Relaxed crystal structures

NiRe2O8 (P213), relaxed in r2SCAN+U:
{"group": "P2_13", "cell": {"a": 8.949}, "sites": [["Ni", "4a", -0.0046, -0.0046, -0.0046], ["Re", "4a", 0.3266, 0.3266, 0.3266], ["Re", "4a", 0.6198, 0.6198, 0.6198], ["O", "12b", 0.209, 0.416, 0.4521], ["O", "12b", 0.8057, 0.5805, 0.5814], ["O", "4a", 0.5099, 0.5099, 0.5099], ["O", "4a", 0.2169, 0.2169, 0.2169]]}

Ce7Ni2O16 (I4/mmm), relaxed in r2SCAN+U:
{"group": "I4/mmm", "cell": {"a": 7.632, "c": 11.082}, "sites": [["Ce", "2b", 0, 0, 0.5], ["Ce", "4c", 0, 0.5, 0], ["Ce", "8f", 0.25, 0.25, 0.25], ["Ni", "4e", 0, 0, 0.1153], ["O", "16n", 0, 0.2432, 0.1285], ["O", "16n", 0, 0.2536, 0.377]]}

Ce7Ni2O16 (I41/amd), relaxed in r2SCAN+U:
{"group": "I4_1/amd", "origin": 1, "cell": {"a": 7.629, "c": 22.161}, "sites": [["Ce", "4b", 0, 0, 0.5], ["Ce", "8e", 0, 0, 0.2496], ["Ce", "16f", 0.2514, 0.25, 0.125], ["Ni", "8e", 0, 0, 0.0575], ["O", "16h", 0, 0.2434, 0.0635], ["O", "16h", 0, 0.2435, 0.9355], ["O", "16h", 0, 0.2539, 0.5624], ["O", "16h", 0, 0.2509, 0.4389]]}

Ni2Zr7O16 (I41/amd), relaxed in r2SCAN+U:
{"group": "I4_1/amd", "origin": 1, "cell": {"a": 7.212, "c": 20.779}, "sites": [["Zr", "4b", 0, 0, 0.5], ["Zr", "8e", 0, 0, 0.2484], ["Zr", "16f", 0.2568, 0.25, 0.125], ["Ni", "8e", 0, 0, 0.0582], ["O", "16h", 0, 0.2559, 0.0643], ["O", "16h", 0, 0.2546, 0.9344], ["O", "16h", 0, 0.2527, 0.5629], ["O", "16h", 0, 0.2466, 0.4393]]}

Ni(IO3)2 (Pa-3), relaxed in r2SCAN+U:
{"group": "Pa-3", "cell": {"a": 8.266}, "sites": [["Ni", "4a", 0, 0, 0], ["I", "8c", 0.3491, 0.3491, 0.3491], ["O", "24d", 0.3178, 0.4076, 0.1407]]}

Ce7Ni2O16 (Cmmm), relaxed in r2SCAN+U:
{"group": "Cmmm", "cell": {"a": 15.327, "b": 11.143, "c": 3.793}, "sites": [["Ce", "2b", 0.5, 0, 0], ["Ce", "4g", 0.2423, 0, 0], ["Ce", "8q", 0.1266, 0.258, 0.5], ["Ni", "4i", 0, 0.1157, 0], ["O", "4j", 0, 0.1404, 0.5], ["O", "8p", 0.12, 0.1311, 0], ["O", "8q", 0.2456, 0.1243, 0.5], ["O", "8p", 0.3714, 0.1212, 0], ["O", "4j", 0.5, 0.12, 0.5]]}

Ni2Np7O16 (I41/amd), relaxed in r2SCAN+U:
{"group": "I4_1/amd", "origin": 1, "cell": {"a": 7.613, "c": 22.14}, "sites": [["Np", "4b", 0, 0, 0.5], ["Np", "8e", 0, 0, 0.2499], ["Np", "16f", 0.2507, 0.25, 0.125], ["Ni", "8e", 0, 0, 0.0577], ["O", "16h", 0, 0.2451, 0.0637], ["O", "16h", 0, 0.2452, 0.9345], ["O", "16h", 0, 0.253, 0.5627], ["O", "16h", 0, 0.2522, 0.4398]]}
